Relaxed structures: Pm-3m SrTiO3(100) on Fd-3m Si(100)

1 cell of SrTiO3(100) on 1 of Si(100), with [001] along [011]; the film is strained by −1.6% and −1.6% in the plane and +1.2% along its normal. The learned potential PET-MAD placed the film on the substrate, for up to three pairs of terminations. DFT then relaxed up to 6 Å on each side of the interface, with the rest of the substrate held and the rest of the film rigid, and the same atoms of each slab alone.

The interface (2 H, 15 O, 17 Si, 5 Sr and 5 Ti atoms), relaxed in r2SCAN+rVV10:
44
Lattice="3.8403 0 0 0 3.8403 0 0 0 56" pbc="T T F"
H 1.923 1.659 6.797
H 1.915 3.691 7.947
Si 1.92 2.223 8.171
Si 3.839 1.895 9.462
Si 0 3.818 10.819
Si 1.92 0.002 12.175
Si 1.92 1.92 13.529
Si 0 1.92 14.887
Si 0 0 16.245
Si 1.92 0 17.603
Si 1.92 1.92 18.96
Si 0 1.92 20.318
Si 0 0 21.676
Si 1.92 0 23.034
Si 1.92 1.92 24.391
Si 0.003 1.919 25.757
Si 3.829 3.839 27.122
Si 1.908 3.837 28.505
Si 2.543 1.917 29.736
O 2.102 1.916 31.407
Sr 0.33 3.836 31.615
O 0.256 1.916 33.444
O 2.192 3.836 33.401
Ti 2.194 1.916 33.495
O 2.171 1.916 35.416
Sr 0.259 3.836 35.474
O 0.255 1.916 37.406
Ti 2.175 1.916 37.406
O 2.175 3.836 37.406
O 2.175 1.916 39.38
Sr 0.255 3.836 39.38
O 0.255 1.916 41.354
Ti 2.175 1.916 41.354
O 2.175 3.836 41.354
O 2.175 1.916 43.329
Sr 0.255 3.836 43.329
O 0.26 1.919 45.289
Ti 2.165 1.911 45.269
O 2.184 3.838 45.289
O 2.178 1.915 47.255
Sr 0.252 3.834 47.349
Ti 2.168 1.917 49.109
O 0.264 1.914 49.21
O 2.186 3.834 49.214

The strained slab of Pm-3m SrTiO3(100) alone (15 O, 5 Sr and 5 Ti atoms), relaxed in r2SCAN+rVV10:
25
Lattice="3.8403 0 0 0 3.8403 0 0 0 30.72" pbc="T T F"
O 2.192 1.913 6.498
Sr 0.271 3.834 6.686
Ti 2.19 1.914 8.427
O 0.272 1.913 8.467
O 2.193 3.834 8.467
O 2.192 1.914 10.445
Sr 0.272 3.834 10.483
O 0.272 1.914 12.407
Ti 2.192 1.914 12.407
O 2.192 3.834 12.407
O 2.192 1.914 14.382
Sr 0.272 3.834 14.382
O 0.272 1.914 16.356
Ti 2.192 1.914 16.356
O 2.192 3.834 16.356
O 2.192 1.914 18.33
Sr 0.272 3.834 18.33
O 0.277 1.918 20.291
Ti 2.182 1.91 20.27
O 2.201 3.836 20.29
O 2.196 1.914 22.256
Sr 0.269 3.833 22.351
Ti 2.185 1.916 24.111
O 0.281 1.912 24.212
O 2.203 3.832 24.216

The interface (2 H, 15 O, 17 Si, 5 Sr and 5 Ti atoms), relaxed in r2SCAN+rVV10:
44
Lattice="3.8403 0 0 0 3.8403 0 0 0 56" pbc="T T F"
H 1.923 1.659 6.675
H 1.915 3.691 7.825
Si 1.92 2.223 8.048
Si 3.839 1.895 9.34
Si 0 3.818 10.696
Si 1.92 0.002 12.052
Si 1.92 1.92 13.407
Si 0 1.92 14.764
Si 0 0 16.122
Si 1.92 0 17.48
Si 1.92 1.92 18.838
Si 0 1.92 20.195
Si 0 0 21.553
Si 1.92 0 22.911
Si 1.92 1.92 24.269
Si 0.003 1.918 25.637
Si 0.054 3.838 27.005
Si 1.985 3.817 28.385
Si 1.482 1.895 29.599
O 1.895 1.926 31.323
Ti 3.753 2.125 31.521
O 3.783 0.075 31.618
Sr 1.894 0.138 33.495
O 0.068 2.003 33.483
O 1.956 2.021 35.437
O 0.033 0.102 35.46
Ti 0.013 2.037 35.451
Sr 1.955 0.104 37.418
O 0.035 2.024 37.418
O 0.035 0.104 39.392
Ti 0.035 2.024 39.392
O 1.955 2.024 39.392
Sr 1.955 0.104 41.367
O 0.035 2.024 41.367
O 0.035 0.104 43.341
Ti 0.035 2.024 43.341
O 1.955 2.024 43.341
Sr 1.956 0.104 45.261
O 0.035 2.023 45.296
O 0.034 0.102 47.279
Ti 0.035 2.024 47.32
O 1.955 2.022 47.278
Sr 1.957 0.104 49.06
O 0.034 2.022 49.245

The strained slab of Pm-3m SrTiO3(100) alone (15 O, 5 Sr and 5 Ti atoms), relaxed in r2SCAN+rVV10:
25
Lattice="3.8403 0 0 0 3.8403 0 0 0 30.72" pbc="T T F"
O 0.105 0.086 6.513
O 2.026 2.006 6.512
Ti 0.134 2.003 6.597
Sr 2.042 0.085 8.35
O 0.113 2.006 8.454
O 0.105 0.087 10.43
Ti 0.122 2.004 10.441
O 2.029 2.008 10.43
Sr 2.032 0.086 12.388
O 0.112 2.006 12.388
O 0.112 0.086 14.362
Ti 0.112 2.006 14.362
O 2.032 2.006 14.362
Sr 2.032 0.086 16.337
O 0.112 2.006 16.337
O 0.112 0.086 18.311
Ti 0.112 2.006 18.311
O 2.032 2.006 18.311
Sr 2.034 0.086 20.231
O 0.112 2.005 20.266
O 0.112 0.084 22.249
O 2.033 2.004 22.248
Ti 0.112 2.006 22.29
Sr 2.034 0.086 24.029
O 0.111 2.004 24.215
